Relaxed structures from a DFT study of the reaction AlH3(N(CH3)3)* → AlH3* + N(CH3)3* on Mo(110) precovered with 10.7 F per nm²

They can include metastable forms and reference structures, such as a clean host or a free molecule. Learned potentials proposed many of the starting structures, and made any amorphous part.

A slab (F12Mo64), relaxed in rev-vdW-DF2 with the first 32 atoms held:
76
Lattice="10.9074 0 0 -3.6358 10.2836 0 0 0 25" pbc="T T F"
Mo 0 0 6
Mo 2.727 0 6
Mo 5.454 0 6
Mo 8.181 0 6
Mo -0.909 2.571 6
Mo 1.818 2.571 6
Mo 4.545 2.571 6
Mo 7.272 2.571 6
Mo -1.818 5.142 6
Mo 0.909 5.142 6
Mo 3.636 5.142 6
Mo 6.363 5.142 6
Mo -2.727 7.713 6
Mo 0 7.713 6
Mo 2.727 7.713 6
Mo 5.454 7.713 6
Mo 0.909 1.285 8.226
Mo 3.636 1.285 8.226
Mo 6.363 1.285 8.226
Mo 9.089 1.285 8.226
Mo 0 3.856 8.226
Mo 2.727 3.856 8.226
Mo 5.454 3.856 8.226
Mo 8.181 3.856 8.226
Mo -0.909 6.427 8.226
Mo 1.818 6.427 8.226
Mo 4.545 6.427 8.226
Mo 7.272 6.427 8.226
Mo -1.818 8.998 8.226
Mo 0.909 8.998 8.226
Mo 3.636 8.998 8.226
Mo 6.363 8.998 8.226
Mo 1.794 2.571 10.405
Mo 4.512 2.583 10.426
Mo 2.733 7.694 10.445
Mo 10.897 0.008 10.463
Mo 7.255 2.59 10.466
Mo 9.973 2.594 10.461
Mo 0.894 5.155 10.482
Mo 3.623 5.152 10.491
Mo 6.348 5.151 10.511
Mo 9.073 5.16 10.503
Mo -2.724 7.709 10.465
Mo 0.002 7.706 10.467
Mo 5.466 7.721 10.456
Mo -0.922 10.28 10.464
Mo 1.816 10.277 10.469
Mo 4.543 10.277 10.478
Mo 3.474 1.32 12.553
Mo 0.751 1.366 12.621
Mo 6.176 1.395 12.586
Mo 0.101 3.785 12.586
Mo 2.673 3.84 12.631
Mo 4.466 6.537 12.624
Mo 0.983 9.032 12.581
Mo 3.643 9.063 12.59
Mo 6.419 9.084 12.646
Mo 9.021 1.348 12.673
Mo 5.438 3.713 12.731
Mo 8.087 3.779 12.701
Mo 1.812 6.465 12.714
Mo 7.227 6.52 12.657
Mo -0.864 6.556 12.7
Mo -1.797 9.031 12.669
F -1.189 4.688 13.979
F 6.856 4.788 14.11
F 5.941 7.315 14.119
F -0.28 9.93 14.065
F 5.118 9.915 14.084
F 2.446 9.998 14.072
F -2.225 7.217 14.183
F -2.988 9.985 14.152
F 8.401 2.42 14.336
F 4.028 3.997 14.263
F 3.187 6.559 14.301
F 0.48 6.723 14.319
